Relaxed structures from a DFT study of the reaction O-H* + SiMe3Cl → O-SiMe3* + HCl (first ligand exchange) on amorphous SiO2 with 4.1 OH per nm²

They can include metastable forms and reference structures, such as a clean host or a free molecule. Learned potentials proposed many of the starting structures, and made any amorphous part.

A slab (C3ClH21O60Si30), relaxed in r2SCAN+rVV10 with the first 34 atoms held:
115
Lattice="12.0481 0 0 -0.1842 12.0409 0 0 0 27.5" pbc="T T F"
H 6.495 8.504 6
H 1.397 2.37 6.221
H 5.891 4.253 6.189
H 11.44 11.547 6.235
O 0.269 11.591 6.618
O 0.771 2.226 6.933
O 8.161 3.645 7.092
H 10.633 4.226 7.212
Si 6.606 3.958 7.436
Si 6.571 8.685 7.449
Si 0.771 0.764 7.654
O 7.192 10.182 7.743
H 2.94 4.14 7.884
Si 9.444 3.98 8.027
O 5.941 2.668 8.148
O 7.549 7.546 8.092
O 5.076 8.57 8.086
O 2.237 0.405 8.21
O 6.488 5.182 8.481
O 9.145 0.083 8.704
O 11.695 0.874 8.784
O 9.067 5.368 8.81
O 3.884 10.753 8.875
O 9.703 2.679 8.951
Si 7.654 6.183 8.968
Si 7.948 10.878 9
Si 3.326 0.06 9.347
Si 10.2 1.178 9.301
Si 4.285 9.267 9.312
O 8.806 9.659 9.647
O 2.968 8.441 9.835
O 6.863 11.426 10.101
O 5.329 9.28 10.562
O 2.308 11.819 10.685
Si 3.009 4.288 9.331
O 2.979 5.881 9.485
O 4.47 1.166 9.661
Si 5.366 2.516 9.671
O 4.384 3.75 9.988
O 1.803 3.557 10.133
O 7.316 6.416 10.536
Si 2.834 7.028 10.581
O 6.526 2.621 10.817
O 10.356 1.091 10.902
Si 9.199 9.466 11.213
O 1.385 6.836 11.288
O 10.689 9.982 11.486
O 11.729 3.274 11.552
O 4.121 7.032 11.585
Si 1.296 3.308 11.655
O 8.999 7.953 11.711
Si 7.112 11.486 11.705
O 9.049 3.177 11.768
Si 10.456 2.356 11.918
Si 4.958 8.402 11.91
O 7.975 0.856 12.03
Si 7.62 2.428 12.006
Si 7.652 7.079 11.965
Si 2.008 0.284 12.14
O 8.178 10.352 12.1
O 1.953 1.919 12.217
O 0.333 11.783 12.372
O 6.402 7.991 12.49
O 1.695 4.598 12.587
Si 1.161 6.134 12.739
O 5.871 11.327 12.731
Si 11.427 10.565 12.799
O 3.971 9.264 12.85
O 7.935 6.045 13.169
O 0.245 9.311 13.344
O 2.764 11.631 13.271
O 10.727 1.823 13.411
O 11.705 6.143 13.36
O 7.164 2.747 13.526
O 1.961 7.161 13.731
O 10.348 11.201 13.849
H 4.277 3.212 13.898
H 3.896 4.939 14.011
Si 3.371 10.283 13.956
Si 1.173 8.458 14.366
Si 5.96 11.277 14.382
Si 10.331 0.669 14.476
C 4.288 4.081 14.558
H 8.023 10.416 14.559
Si 8.238 6.457 14.727
O 9.691 7.206 14.748
O 8.774 0.923 14.827
H 5.331 4.292 14.809
Si 11.184 6.623 14.847
Si 7.42 1.839 14.877
O 2.288 9.498 14.882
O 7.125 10.249 14.868
O 4.571 10.693 14.939
O 6.247 0.73 14.956
H 7.007 8.311 15.148
O 7.091 7.371 15.371
O 0.144 7.777 15.421
Cl 1.36 3.224 15.531
O 8.375 5.104 15.624
O 11.26 0.748 15.786
H 11.887 1.469 15.897
H 11.842 4.738 15.911
H 9.289 4.955 15.926
O 11.096 5.357 15.865
H 7.611 3.694 16.054
Si 3.352 3.775 16.124
O 7.322 2.765 16.175
H 3.94 1.415 16.492
H 2.691 6.117 16.507
C 3.973 2.328 17.09
C 3.138 5.326 17.115
H 5.018 2.496 17.363
H 4.116 5.683 17.449
H 3.39 2.17 17.999
H 2.514 5.171 17.996

A slab (C3ClH21O60Si30), relaxed in r2SCAN+rVV10 with the first 34 atoms held:
115
Lattice="12.0481 0 0 -0.1842 12.0409 0 0 0 27.5" pbc="T T F"
H 6.495 8.504 6
H 1.397 2.37 6.221
H 5.891 4.253 6.189
H 11.44 11.547 6.235
O 0.269 11.591 6.618
O 0.771 2.226 6.933
O 8.161 3.645 7.092
H 10.633 4.226 7.212
Si 6.606 3.958 7.436
Si 6.571 8.685 7.449
Si 0.771 0.764 7.654
O 7.192 10.182 7.743
H 2.94 4.14 7.884
Si 9.444 3.98 8.027
O 5.941 2.668 8.148
O 7.549 7.546 8.092
O 5.076 8.57 8.086
O 2.237 0.405 8.21
O 6.488 5.182 8.481
O 9.145 0.083 8.704
O 11.695 0.874 8.784
O 9.067 5.368 8.81
O 3.884 10.753 8.875
O 9.703 2.679 8.951
Si 7.654 6.183 8.968
Si 7.948 10.878 9
Si 3.326 0.06 9.347
Si 10.2 1.178 9.301
Si 4.285 9.267 9.312
O 8.806 9.659 9.647
O 2.968 8.441 9.835
O 6.863 11.426 10.101
O 5.329 9.28 10.562
O 2.308 11.819 10.685
Si 3.019 4.3 9.33
O 3.023 5.896 9.457
O 4.471 1.164 9.662
Si 5.367 2.514 9.669
O 4.386 3.746 9.99
O 1.81 3.606 10.16
O 7.315 6.419 10.535
Si 2.85 7.02 10.573
O 6.533 2.622 10.807
O 10.353 1.093 10.901
Si 9.195 9.469 11.215
O 1.407 6.776 11.275
O 10.681 9.997 11.494
O 11.733 3.274 11.552
O 4.13 7.032 11.583
Si 1.299 3.319 11.672
O 8.996 7.956 11.713
Si 7.11 11.489 11.705
O 9.05 3.178 11.775
Si 10.458 2.357 11.918
Si 4.958 8.405 11.912
O 7.97 0.86 12.032
Si 7.617 2.433 12.002
Si 7.648 7.081 11.965
Si 2.013 0.29 12.137
O 8.18 10.36 12.105
O 1.958 1.924 12.218
O 0.332 11.802 12.362
O 6.404 8.001 12.492
O 1.686 4.575 12.658
O 5.869 11.328 12.731
Si 1.172 6.129 12.752
O 3.968 9.267 12.849
Si 11.438 10.578 12.796
O 7.918 6.042 13.167
O 11.708 6.163 13.347
O 0.266 9.331 13.327
O 2.759 11.632 13.272
O 10.732 1.816 13.405
O 7.138 2.756 13.514
O 1.967 7.187 13.708
O 10.399 11.219 13.887
H 3.977 5.072 13.988
Si 3.37 10.284 13.956
Si 1.177 8.465 14.36
Si 5.957 11.283 14.382
Si 10.315 0.69 14.487
H 5.487 4.357 14.551
H 8.026 10.436 14.571
Si 8.234 6.461 14.721
O 9.686 7.207 14.713
O 8.76 0.944 14.813
Si 11.181 6.636 14.835
Si 7.403 1.854 14.869
H 2.314 2.555 14.871
C 4.616 4.939 14.863
O 2.284 9.511 14.888
O 7.127 10.264 14.874
O 4.57 10.695 14.938
O 6.237 0.737 14.953
H 7.033 8.336 15.15
H 4.964 5.922 15.188
H 3.787 1.752 15.443
O 7.104 7.394 15.37
O 0.125 7.805 15.403
O 8.372 5.112 15.622
C 2.987 2.444 15.724
O 11.084 5.366 15.846
O 11.137 0.885 15.863
H 9.281 4.965 15.941
H 12.011 0.503 15.956
H 7.591 3.71 16.049
O 7.305 2.779 16.163
Si 3.708 4.081 16.233
H 11.909 5 16.198
H 2.432 2 16.554
Cl 2.055 5.333 16.684
H 5.479 3.261 17.715
C 4.659 3.973 17.818
H 5.083 4.945 18.081
H 4.013 3.651 18.636

A slab (C3ClH21O60Si30), relaxed in r2SCAN+rVV10 with the first 34 atoms held:
115
Lattice="12.0481 0 0 -0.1842 12.0409 0 0 0 27.5" pbc="T T F"
H 6.495 8.504 6
H 1.397 2.37 6.221
H 5.891 4.253 6.189
H 11.44 11.547 6.235
O 0.269 11.591 6.618
O 0.771 2.226 6.933
O 8.161 3.645 7.092
H 10.633 4.226 7.212
Si 6.606 3.958 7.436
Si 6.571 8.685 7.449
Si 0.771 0.764 7.654
O 7.192 10.182 7.743
H 2.94 4.14 7.884
Si 9.444 3.98 8.027
O 5.941 2.668 8.148
O 7.549 7.546 8.092
O 5.076 8.57 8.086
O 2.237 0.405 8.21
O 6.488 5.182 8.481
O 9.145 0.083 8.704
O 11.695 0.874 8.784
O 9.067 5.368 8.81
O 3.884 10.753 8.875
O 9.703 2.679 8.951
Si 7.654 6.183 8.968
Si 7.948 10.878 9
Si 3.326 0.06 9.347
Si 10.2 1.178 9.301
Si 4.285 9.267 9.312
O 8.806 9.659 9.647
O 2.968 8.441 9.835
O 6.863 11.426 10.101
O 5.329 9.28 10.562
O 2.308 11.819 10.685
Si 3.014 4.297 9.33
O 2.996 5.891 9.47
O 4.469 1.167 9.661
Si 5.366 2.516 9.67
O 4.385 3.75 9.987
O 1.807 3.59 10.154
O 7.319 6.42 10.534
Si 2.846 7.024 10.58
O 6.527 2.622 10.813
O 10.351 1.09 10.901
Si 9.202 9.474 11.215
O 1.404 6.797 11.297
O 11.72 3.275 11.537
O 10.684 10.006 11.506
O 4.134 7.027 11.578
Si 1.285 3.309 11.661
O 9.006 7.958 11.708
Si 7.112 11.486 11.706
O 9.043 3.175 11.785
Si 10.451 2.354 11.918
Si 4.962 8.401 11.911
O 7.969 0.858 12.031
Si 7.609 2.428 12.011
Si 7.658 7.085 11.961
Si 2.023 0.283 12.144
O 8.184 10.359 12.104
O 1.944 1.92 12.221
O 0.353 11.781 12.388
O 6.411 8 12.486
O 1.664 4.572 12.648
O 5.878 11.32 12.738
Si 1.163 6.128 12.761
O 3.968 9.251 12.85
Si 11.435 10.576 12.818
O 7.934 6.047 13.163
O 2.804 11.629 13.247
O 0.237 9.306 13.348
O 10.748 1.819 13.403
O 11.704 6.15 13.379
O 7.127 2.742 13.523
O 1.961 7.163 13.742
O 10.401 11.231 13.904
H 3.296 3.441 13.997
Si 3.385 10.282 13.956
H 4.463 2.154 14.326
Si 1.175 8.463 14.371
Si 5.98 11.255 14.389
Si 10.331 0.708 14.505
H 8.055 10.416 14.569
C 3.983 3.039 14.739
Si 8.226 6.464 14.721
O 9.677 7.223 14.736
O 8.772 0.96 14.819
Si 7.402 1.847 14.88
H 4.762 3.786 14.921
Si 11.17 6.648 14.856
O 2.286 9.511 14.877
O 7.156 10.238 14.868
O 4.596 10.656 14.938
O 6.264 0.702 14.977
H 7.014 8.326 15.146
O 7.08 7.382 15.359
O 0.143 7.789 15.432
H 0.972 3.535 15.575
O 8.357 5.109 15.615
H 0.042 0.792 15.936
O 11.136 0.933 15.877
H 9.263 4.963 15.939
O 11.049 5.4 15.894
H 7.558 3.704 16.057
H 11.825 4.887 16.146
Cl 2.305 0.713 16.243
O 7.278 2.772 16.175
Si 3.101 2.665 16.323
C 1.595 3.763 16.447
H 1.907 4.812 16.409
H 1.024 3.582 17.36
H 5.04 2.058 17.696
C 4.184 2.724 17.819
H 4.578 3.735 17.953
H 3.642 2.44 18.722

A slab (C3ClH21O60Si30), relaxed in r2SCAN+rVV10 with the first 34 atoms held:
115
Lattice="12.0481 0 0 -0.1842 12.0409 0 0 0 27.5" pbc="T T F"
H 6.495 8.504 6
H 1.397 2.37 6.221
H 5.891 4.253 6.189
H 11.44 11.547 6.236
O 0.269 11.59 6.618
O 0.771 2.226 6.933
O 8.161 3.645 7.092
H 10.634 4.226 7.212
Si 6.606 3.958 7.436
Si 6.571 8.685 7.449
Si 0.771 0.764 7.654
O 7.192 10.182 7.744
H 2.94 4.14 7.884
Si 9.444 3.98 8.027
O 5.941 2.668 8.148
O 7.549 7.546 8.092
O 5.076 8.57 8.086
O 2.237 0.405 8.21
O 6.488 5.182 8.481
O 9.145 0.083 8.704
O 11.695 0.874 8.784
O 9.067 5.368 8.81
O 3.884 10.753 8.875
O 9.703 2.679 8.951
Si 7.654 6.183 8.968
Si 7.948 10.878 9
Si 3.326 0.06 9.346
Si 10.2 1.178 9.301
Si 4.285 9.267 9.312
O 8.806 9.659 9.647
O 2.968 8.441 9.835
O 6.863 11.426 10.101
O 5.329 9.28 10.562
O 2.308 11.819 10.685
Si 3.009 4.288 9.331
O 2.982 5.882 9.484
O 4.47 1.166 9.661
Si 5.366 2.516 9.671
O 4.384 3.75 9.989
O 1.803 3.56 10.135
O 7.316 6.416 10.535
Si 2.836 7.027 10.581
O 6.525 2.622 10.818
O 10.354 1.091 10.902
Si 9.198 9.466 11.213
O 1.388 6.833 11.29
O 11.729 3.274 11.55
O 10.689 9.98 11.486
O 4.122 7.032 11.586
Si 1.296 3.308 11.656
O 8.999 7.952 11.711
Si 7.112 11.486 11.705
O 9.049 3.178 11.766
Si 10.456 2.357 11.917
Si 4.958 8.402 11.911
O 7.972 0.857 12.033
Si 7.619 2.429 12.006
Si 7.652 7.079 11.964
Si 2.007 0.284 12.14
O 8.18 10.353 12.1
O 1.953 1.919 12.218
O 0.331 11.785 12.368
O 6.402 7.992 12.49
O 1.693 4.596 12.592
Si 1.162 6.133 12.742
O 5.871 11.325 12.73
Si 11.429 10.565 12.798
O 3.971 9.264 12.852
O 7.932 6.044 13.169
O 0.25 9.313 13.341
O 2.762 11.631 13.271
O 10.726 1.824 13.409
O 11.705 6.144 13.362
O 7.166 2.75 13.527
O 1.962 7.161 13.732
O 10.349 11.2 13.849
H 4.262 3.27 13.897
Si 3.371 10.284 13.956
H 3.889 4.995 14.066
Si 1.175 8.459 14.366
Si 5.961 11.277 14.381
Si 10.335 0.668 14.473
C 4.286 4.12 14.582
H 8.028 10.427 14.582
Si 8.236 6.46 14.725
O 9.688 7.21 14.744
O 8.78 0.925 14.831
H 5.334 4.32 14.825
Si 11.182 6.628 14.847
Si 7.424 1.84 14.876
O 2.291 9.496 14.884
O 7.124 10.25 14.871
O 4.57 10.696 14.939
O 6.252 0.73 14.953
H 7.006 8.315 15.144
O 7.089 7.375 15.369
O 0.142 7.781 15.421
Cl 1.364 3.253 15.558
O 8.373 5.108 15.625
O 11.28 0.737 15.774
H 11.855 1.494 15.919
H 11.845 4.759 15.935
H 9.287 4.961 15.929
O 11.091 5.365 15.87
H 7.609 3.695 16.054
Si 3.365 3.772 16.149
O 7.324 2.765 16.175
H 3.954 1.401 16.434
H 2.697 6.097 16.629
C 3.976 2.29 17.067
C 3.176 5.293 17.192
H 5.015 2.447 17.369
H 4.162 5.65 17.5
H 3.375 2.1 17.957
H 2.587 5.102 18.091

A slab (H12O60Si29), relaxed in r2SCAN+rVV10 with the first 34 atoms held:
101
Lattice="12.0481 0 0 -0.1842 12.0409 0 0 0 27.5" pbc="T T F"
H 6.495 8.504 6
H 1.397 2.37 6.221
H 5.891 4.253 6.189
H 11.44 11.547 6.236
O 0.269 11.59 6.618
O 0.771 2.226 6.933
O 8.161 3.645 7.092
H 10.634 4.226 7.212
Si 6.606 3.958 7.436
Si 6.571 8.685 7.449
Si 0.771 0.764 7.654
O 7.192 10.182 7.744
H 2.94 4.14 7.884
Si 9.444 3.98 8.027
O 5.941 2.668 8.148
O 7.549 7.546 8.092
O 5.076 8.57 8.086
O 2.237 0.405 8.21
O 6.488 5.182 8.481
O 9.145 0.083 8.704
O 11.695 0.874 8.784
O 9.067 5.368 8.81
O 3.884 10.753 8.875
O 9.703 2.679 8.951
Si 7.654 6.183 8.968
Si 7.948 10.878 9
Si 3.326 0.06 9.346
Si 10.2 1.178 9.301
Si 4.285 9.267 9.312
O 8.806 9.659 9.647
O 2.968 8.441 9.835
O 6.863 11.426 10.101
O 5.329 9.28 10.562
O 2.308 11.819 10.685
Si 3.015 4.297 9.33
O 3.013 5.893 9.456
O 4.472 1.164 9.66
Si 5.362 2.516 9.668
O 4.387 3.75 9.988
O 1.811 3.587 10.153
O 7.315 6.423 10.531
Si 2.849 7.019 10.572
O 6.523 2.616 10.816
O 10.336 1.091 10.903
Si 9.2 9.467 11.214
O 1.408 6.782 11.276
O 11.731 3.27 11.536
O 10.683 9.994 11.501
O 4.138 7.025 11.572
Si 1.3 3.311 11.669
O 8.997 7.956 11.712
Si 7.106 11.483 11.702
O 9.038 3.18 11.76
Si 10.452 2.366 11.906
Si 4.961 8.397 11.91
Si 7.611 2.437 12.003
Si 7.653 7.076 11.965
Si 2.006 0.279 12.142
O 7.944 0.858 12.073
O 8.183 10.361 12.103
O 1.948 1.913 12.219
O 0.326 11.788 12.372
O 6.408 7.996 12.493
O 1.689 4.572 12.64
Si 1.17 6.122 12.748
O 5.858 11.296 12.714
Si 11.427 10.571 12.814
O 3.969 9.253 12.851
O 7.934 6.023 13.147
O 11.708 6.156 13.337
O 2.759 11.614 13.267
O 10.706 1.838 13.4
O 0.234 9.322 13.367
O 7.153 2.773 13.531
O 1.966 7.176 13.709
O 10.354 11.226 13.872
Si 3.358 10.265 13.958
Si 1.163 8.443 14.375
H 7.993 10.298 14.406
Si 5.954 11.23 14.359
Si 10.341 0.694 14.476
Si 8.263 6.393 14.714
O 9.698 7.163 14.727
Si 7.399 1.821 14.831
O 7.136 10.224 14.843
O 6.264 0.689 14.929
O 8.801 1.004 14.892
Si 11.197 6.573 14.854
O 2.279 9.488 14.888
O 4.567 10.672 14.937
H 7.006 8.222 15.17
O 7.11 7.286 15.391
O 0.141 7.75 15.421
O 8.524 5.049 15.569
O 11.328 0.773 15.751
H 7.856 4.382 15.804
O 11.253 5.296 15.84
H 10.365 4.933 15.996
H 11.507 1.63 16.142
O 7.226 2.827 16.101
H 7.09 2.444 16.97

A slab (C3H20O60Si30), relaxed in r2SCAN+rVV10 with the first 34 atoms held:
113
Lattice="12.0481 0 0 -0.1842 12.0409 0 0 0 27.5" pbc="T T F"
H 6.495 8.504 6
H 1.397 2.37 6.221
H 5.891 4.253 6.189
H 11.44 11.547 6.235
O 0.269 11.591 6.618
O 0.771 2.226 6.933
O 8.161 3.645 7.092
H 10.633 4.226 7.212
Si 6.606 3.958 7.436
Si 6.571 8.685 7.449
Si 0.771 0.764 7.654
O 7.192 10.182 7.743
H 2.94 4.14 7.884
Si 9.444 3.98 8.027
O 5.941 2.668 8.148
O 7.549 7.546 8.092
O 5.076 8.57 8.086
O 2.237 0.405 8.21
O 6.488 5.182 8.481
O 9.145 0.083 8.704
O 11.695 0.874 8.784
O 9.067 5.368 8.81
O 3.884 10.753 8.875
O 9.703 2.679 8.951
Si 7.654 6.183 8.968
Si 7.948 10.878 9
Si 3.326 0.06 9.347
Si 10.2 1.178 9.301
Si 4.285 9.267 9.312
O 8.806 9.659 9.647
O 2.968 8.441 9.835
O 6.863 11.426 10.101
O 5.329 9.28 10.562
O 2.308 11.819 10.685
Si 3.013 4.294 9.332
O 2.998 5.889 9.472
O 4.471 1.165 9.662
Si 5.368 2.515 9.672
O 4.385 3.748 9.987
O 1.806 3.585 10.155
O 7.319 6.417 10.536
Si 2.846 7.024 10.58
O 6.529 2.623 10.816
O 10.359 1.093 10.901
Si 9.202 9.468 11.211
O 1.405 6.798 11.297
O 10.697 9.978 11.475
O 11.733 3.277 11.569
O 4.132 7.033 11.582
Si 1.301 3.312 11.672
O 9.003 7.955 11.71
Si 7.115 11.489 11.705
O 9.05 3.178 11.775
Si 10.455 2.355 11.921
Si 4.962 8.404 11.912
O 7.975 0.86 12.031
Si 7.617 2.432 12.012
Si 7.655 7.083 11.964
Si 2.012 0.282 12.14
O 8.187 10.358 12.098
O 1.952 1.916 12.223
O 0.338 11.78 12.372
O 6.408 8.001 12.488
O 1.702 4.576 12.642
O 5.876 11.328 12.732
Si 1.187 6.124 12.762
O 3.97 9.266 12.848
Si 11.434 10.558 12.79
O 7.937 6.056 13.173
O 0.254 9.305 13.334
O 2.77 11.636 13.273
O 10.725 1.808 13.408
O 11.728 6.129 13.385
O 7.155 2.751 13.53
O 1.975 7.171 13.737
O 10.353 11.188 13.839
Si 3.38 10.288 13.956
Si 1.185 8.465 14.366
Si 5.967 11.285 14.385
Si 10.325 0.651 14.47
H 8.033 10.428 14.539
Si 8.236 6.484 14.727
O 9.702 7.214 14.742
O 8.774 0.918 14.822
Si 7.422 1.845 14.882
H 0.478 3.314 14.878
Si 11.193 6.639 14.855
O 2.289 9.515 14.884
O 7.14 10.261 14.865
O 4.581 10.689 14.938
O 6.251 0.733 14.962
H 1.9 2.321 15.087
H 7.036 8.368 15.133
O 7.109 7.427 15.359
O 0.152 7.793 15.425
C 1.12 2.855 15.636
O 8.352 5.14 15.638
O 11.268 0.741 15.753
O 11.092 5.39 15.9
H 11.837 4.794 16.023
H 9.254 4.991 15.966
H 7.572 3.709 16.055
O 7.374 2.76 16.186
H 1.63 3.639 16.206
Si 0.158 1.684 16.735
H 1.745 12.025 16.947
H 10.265 3.104 17.341
C 1.315 0.558 17.645
C 11.07 2.604 17.886
H 1.991 1.123 18.292
H 0.583 11.891 18.269
H 11.598 3.357 18.476
H 10.595 1.911 18.584

A slab (C3H20O60Si30), relaxed in r2SCAN+rVV10 with the first 34 atoms held:
113
Lattice="12.0481 0 0 -0.1842 12.0409 0 0 0 27.5" pbc="T T F"
H 6.495 8.504 6
H 1.397 2.37 6.221
H 5.891 4.253 6.189
H 11.44 11.547 6.235
O 0.269 11.591 6.618
O 0.771 2.226 6.933
O 8.161 3.645 7.092
H 10.633 4.226 7.212
Si 6.606 3.958 7.436
Si 6.571 8.685 7.449
Si 0.771 0.764 7.654
O 7.192 10.182 7.743
H 2.94 4.14 7.884
Si 9.444 3.98 8.027
O 5.941 2.668 8.148
O 7.549 7.546 8.092
O 5.076 8.57 8.086
O 2.237 0.405 8.21
O 6.488 5.182 8.481
O 9.145 0.083 8.704
O 11.695 0.874 8.784
O 9.067 5.368 8.81
O 3.884 10.753 8.875
O 9.703 2.679 8.951
Si 7.654 6.183 8.968
Si 7.948 10.878 9
Si 3.326 0.06 9.347
Si 10.2 1.178 9.301
Si 4.285 9.267 9.312
O 8.806 9.659 9.647
O 2.968 8.441 9.835
O 6.863 11.426 10.101
O 5.329 9.28 10.562
O 2.308 11.819 10.685
Si 3.014 4.294 9.331
O 3 5.889 9.47
O 4.47 1.165 9.661
Si 5.368 2.515 9.671
O 4.385 3.748 9.987
O 1.807 3.585 10.154
O 7.32 6.417 10.536
Si 2.847 7.023 10.578
O 6.529 2.623 10.815
O 10.358 1.094 10.901
Si 9.201 9.468 11.211
O 1.405 6.797 11.294
O 10.695 9.98 11.48
O 11.733 3.277 11.565
O 4.132 7.032 11.581
Si 1.301 3.312 11.67
O 9.002 7.955 11.711
Si 7.114 11.489 11.705
O 9.049 3.178 11.774
Si 10.455 2.356 11.92
Si 4.961 8.404 11.911
O 7.972 0.86 12.033
Si 7.616 2.433 12.012
Si 7.655 7.083 11.965
Si 2.011 0.282 12.14
O 8.186 10.359 12.099
O 1.951 1.915 12.221
O 0.338 11.779 12.374
O 6.407 8 12.488
O 1.703 4.576 12.641
O 5.873 11.324 12.73
Si 1.187 6.123 12.759
O 3.968 9.265 12.847
Si 11.431 10.56 12.795
O 7.937 6.055 13.174
O 0.246 9.306 13.342
O 2.769 11.636 13.274
O 10.726 1.812 13.407
O 11.728 6.128 13.382
O 7.152 2.755 13.528
O 1.974 7.173 13.733
O 10.352 11.196 13.844
Si 3.378 10.286 13.955
Si 1.183 8.464 14.367
Si 5.965 11.283 14.383
Si 10.323 0.661 14.473
H 8.034 10.435 14.546
Si 8.237 6.48 14.728
O 9.704 7.205 14.744
O 8.772 0.927 14.823
Si 7.415 1.848 14.88
H 0.517 3.299 14.888
Si 11.196 6.632 14.855
O 2.287 9.514 14.884
O 7.14 10.263 14.864
O 4.58 10.687 14.938
O 6.248 0.733 14.956
H 1.928 2.279 15.038
H 7.039 8.365 15.133
O 7.112 7.425 15.361
O 0.155 7.785 15.428
C 1.173 2.815 15.619
O 8.35 5.135 15.639
O 11.259 0.758 15.759
O 11.096 5.378 15.895
H 11.85 4.799 16.041
H 9.253 4.98 15.961
H 7.56 3.707 16.06
O 7.352 2.76 16.186
H 1.71 3.582 16.187
Si 0.219 1.645 16.723
H 1.793 11.958 16.83
H 10.44 3.162 17.441
C 1.369 0.456 17.56
C 11.212 2.573 17.942
H 0.63 11.758 18.143
H 2.05 0.974 18.239
H 10.697 1.877 18.609
H 11.802 3.25 18.563

A slab (C3H20O60Si30), relaxed in r2SCAN+rVV10 with the first 34 atoms held:
113
Lattice="12.0481 0 0 -0.1842 12.0409 0 0 0 27.5" pbc="T T F"
H 6.495 8.504 6
H 1.397 2.37 6.221
H 5.891 4.253 6.189
H 11.44 11.547 6.235
O 0.269 11.591 6.618
O 0.771 2.226 6.933
O 8.161 3.645 7.092
H 10.633 4.226 7.212
Si 6.606 3.958 7.436
Si 6.571 8.685 7.449
Si 0.771 0.764 7.654
O 7.192 10.182 7.743
H 2.94 4.14 7.884
Si 9.444 3.98 8.027
O 5.941 2.668 8.148
O 7.549 7.546 8.092
O 5.076 8.57 8.086
O 2.237 0.405 8.21
O 6.488 5.182 8.481
O 9.145 0.083 8.704
O 11.695 0.874 8.784
O 9.067 5.368 8.81
O 3.884 10.753 8.875
O 9.703 2.679 8.951
Si 7.654 6.183 8.968
Si 7.948 10.878 9
Si 3.326 0.06 9.347
Si 10.2 1.178 9.301
Si 4.285 9.267 9.312
O 8.806 9.659 9.647
O 2.968 8.441 9.835
O 6.863 11.426 10.101
O 5.329 9.28 10.562
O 2.308 11.819 10.685
Si 3.015 4.295 9.329
O 3.013 5.891 9.454
O 4.471 1.165 9.661
Si 5.366 2.516 9.669
O 4.383 3.747 9.987
O 1.807 3.595 10.158
O 7.323 6.418 10.537
Si 2.854 7.018 10.568
O 6.532 2.633 10.803
O 10.351 1.095 10.902
Si 9.198 9.475 11.215
O 1.409 6.78 11.272
O 10.687 9.99 11.501
O 11.729 3.275 11.552
O 4.136 7.026 11.573
Si 1.297 3.306 11.67
O 9.001 7.962 11.715
Si 7.108 11.493 11.704
O 9.045 3.181 11.785
Si 10.453 2.359 11.919
Si 4.961 8.4 11.909
O 7.961 0.868 12.024
Si 7.607 2.44 12.007
Si 7.656 7.084 11.966
Si 2.012 0.277 12.143
O 8.183 10.366 12.103
O 1.948 1.912 12.22
O 0.339 11.774 12.375
O 6.407 7.998 12.49
O 1.69 4.567 12.651
Si 1.18 6.118 12.739
O 5.867 11.325 12.729
O 3.965 9.254 12.845
Si 11.427 10.569 12.815
O 7.942 6.057 13.175
O 11.714 6.136 13.34
O 2.767 11.62 13.271
O 10.735 1.822 13.408
O 0.225 9.306 13.372
O 7.113 2.763 13.514
O 1.965 7.167 13.712
O 10.369 11.218 13.88
Si 3.373 10.272 13.956
Si 1.175 8.447 14.37
Si 5.952 11.284 14.382
Si 10.298 0.694 14.478
H 8.016 10.428 14.486
Si 8.236 6.47 14.734
O 8.727 0.927 14.76
Si 11.198 6.595 14.83
O 9.709 7.183 14.764
Si 7.379 1.851 14.861
O 2.287 9.491 14.883
O 7.141 10.277 14.864
O 4.576 10.669 14.938
O 6.212 0.737 14.954
H 7.034 8.355 15.131
O 7.116 7.419 15.369
O 0.158 7.738 15.425
O 8.337 5.121 15.64
O 11.168 0.895 15.802
H 11.823 4.654 15.845
O 11.112 5.297 15.821
H 9.246 4.928 15.923
H 7.549 3.7 16.058
O 7.344 2.751 16.177
H 11.622 10.064 16.803
H 1.022 11.05 17.039
H 8.813 11.239 17.284
Si 11.195 0.347 17.376
C 0.015 10.856 17.415
H 8.815 0.865 17.831
C 9.265 12.019 17.903
H 0.9 1.959 18.045
H 11.329 2.628 18.308
C 11.936 1.723 18.383
H 0.111 10.463 18.43
H 9.238 11.67 18.938
H 11.993 1.454 19.44
